Relaxed surfaces of Ag2CdGeSeTe3 (P1)

Miller indices refer to the conventional cell with roughly a = 6.3 Å, b = 6.3 Å, c = 7.6 Å, alpha = 65.3°, beta = 65.3°, gamma = 90.0°. A slab's termination, or an adsorbate's site, needn't be the most stable one. Unless it was free, the lattice is the bulk crystal's, which may come from another functional.

A (101) slab (6 Ag, 3 Cd, 3 Ge, 3 Se and 9 Te atoms), relaxed in r2SCAN with the first 10 atoms held:
24
Lattice="6.3261 0 0 3.0711 6.8791 0 0 0 30.5338" pbc="T T F"
Ag 6.248 6.651 12.026
Te 4.527 4.562 12.854
Cd 6.407 2.547 13.528
Te 4.804 0.333 14.23
Ge 3.033 5.176 14.918
Se 1.632 3.323 15.554
Ag 3.075 1.223 16.199
Te 4.642 5.865 16.858
Ag 6.28 3.747 17.68
Te 4.559 1.659 18.508
Te 1.368 0.424 7.273
Te 4.825 3.048 8.323
Cd 6.031 5.537 8.648
Ge 6.299 1.132 9.269
Se 8.079 6.125 10.142
Ag 3.268 3.954 10.352
Te 1.554 1.909 11.232
Cd 3.191 6.532 19.15
Te 7.916 4.279 19.876
Ge 3.094 2.242 20.593
Se 1.802 0.264 21.176
Ag 5.853 4.546 21.581
Ag 6.262 1.592 22.186
Te 4.116 2.94 22.891

A (101) slab (12 Ag, 6 Cd, 6 Ge, 6 Se and 18 Te atoms), relaxed in r2SCAN with the first 22 atoms held:
48
Lattice="6.3261 0 0 -0.1838 13.7583 0 0 0 31.3619" pbc="T T F"
Te 4.642 5.865 12.032
Te 1.387 12.744 12.032
Ag -0.046 3.747 12.854
Ag 3.025 10.626 12.854
Te 4.559 1.659 13.682
Te 1.304 8.538 13.682
Cd 3.185 6.523 14.356
Cd -0.07 13.402 14.356
Te 1.581 4.309 15.058
Te 4.653 11.188 15.058
Ge 3.065 2.272 15.747
Ge 6.136 9.151 15.747
Se 1.664 0.42 16.382
Se 4.736 7.299 16.382
Ag 6.178 5.198 17.027
Ag 2.923 12.077 17.027
Te 4.674 2.961 17.686
Te 1.419 9.84 17.686
Ag 6.312 0.844 18.508
Ag 3.057 7.723 18.508
Te 1.336 5.634 19.336
Te 4.407 12.513 19.336
Te 4.356 4.392 8.014
Te 1.048 11.138 8.049
Ag 2.584 13.124 8.899
Te 5.194 0.4 9.136
Te 1.485 6.969 9.108
Cd 2.701 9.408 9.521
Cd 6.074 3.135 9.652
Ge 3.056 5.148 10.092
Ge 6.053 11.957 10.151
Se 4.776 10.043 10.918
Se 1.887 3.224 10.999
Ag 3.379 0.956 11.218
Ag 0.073 7.897 11.268
Cd 3.244 3.705 20.086
Cd -0.054 10.488 20.079
Te 4.727 8.223 20.647
Te 1.607 1.434 20.662
Ge 2.912 13.161 21.391
Ge 6.215 6.18 21.505
Se 1.715 11.135 21.98
Se 4.753 4.386 22.096
Ag 5.78 1.984 22.242
Ag 2.659 8.465 22.339
Ag 6.14 12.456 22.93
Te 4.241 0.142 23.585
Te 1.021 6.85 23.64

A (010) slab (6 Ag, 3 Cd, 3 Ge, 3 Se and 9 Te atoms), relaxed in r2SCAN with the first 10 atoms held:
24
Lattice="6.356 0 0 3.127 6.8539 0 0 0 30.5775" pbc="T T F"
Ag 6.314 6.751 12.081
Te 8.026 4.677 12.848
Cd 6.399 2.48 13.544
Se 1.499 0.342 14.195
Ge 3.221 5.349 14.84
Te 4.639 3.29 15.595
Ag 3.039 1.101 16.185
Te 8.028 6.002 16.852
Ag 6.346 3.902 17.729
Te 1.702 1.828 18.496
Te 4.983 0.654 7.179
Se 1.442 3.096 8.447
Cd 6.775 5.514 8.513
Ge 6.368 1.345 9.187
Te 4.531 6.116 10.056
Ag 2.914 3.877 10.423
Te 4.844 2.013 11.247
Cd 3.138 6.532 19.187
Se 4.631 4.351 19.773
Ge 3.251 2.507 20.484
Te 4.522 0.328 21.278
Ag 6.575 4.51 21.389
Ag 6.533 1.712 22.267
Te 2.215 3.312 22.75

A (100) slab (6 Ag, 3 Cd, 3 Ge, 3 Se and 9 Te atoms), relaxed in r2SCAN with the first 11 atoms held:
24
Lattice="6.3261 0 0 3.1032 6.9118 0 0 0 30.4061" pbc="T T F"
Cd 3.336 4.497 11.421
Se 4.887 6.601 11.952
Ag 6.432 1.672 12.827
Te 1.733 3.798 13.635
Ag 6.33 5.92 14.04
Te 4.711 1.148 15.012
Ge 3.217 3.19 15.698
Te 4.826 5.172 16.25
Cd 0.265 0.541 17.048
Se 1.816 2.645 17.579
Ag 6.464 4.627 18.455
Te 2.275 0.828 7.658
Ag 3.218 6.356 8.23
Ag 6.706 2.315 8.84
Te 7.669 4.937 9.402
Ge 3.166 0.167 10.044
Te 4.76 2.154 10.666
Te 8.049 6.802 19.211
Ag 3 1.796 19.902
Te 4.604 4.02 20.428
Ge 3.179 6.086 21.29
Cd 6.874 3.524 21.945
Te 1.682 1.005 22.16
Se 8.171 5.443 23.065

A (011) slab (6 Ag, 3 Cd, 3 Ge, 3 Se and 9 Te atoms), relaxed in r2SCAN with the first 11 atoms held:
24
Lattice="6.356 0 0 3.1589 6.9238 0 0 0 30.438" pbc="T T F"
Cd 3.272 4.454 11.531
Te 7.868 6.596 12.056
Ag 6.416 1.767 12.791
Se 4.728 3.748 13.651
Ag 6.268 5.81 14.183
Te 1.772 1.193 14.926
Ge 3.323 3.207 15.53
Te 8.13 5.225 16.161
Cd 6.501 0.489 17.122
Te 4.741 2.631 17.647
Ag 6.448 4.726 18.382
Se 4.224 0.857 7.837
Ag 3.028 6.387 8.322
Ag 5.984 2.353 8.936
Te 5.023 5.006 9.314
Ge 3.277 0.217 9.938
Te 1.732 2.241 10.589
Se 4.769 6.72 19.204
Ag 3.33 1.68 19.898
Te 1.952 4.086 20.332
Ge 3.389 6.157 21.132
Cd 6.122 3.579 21.937
Te 4.96 1.062 21.983
Te 4.752 5.585 23.19
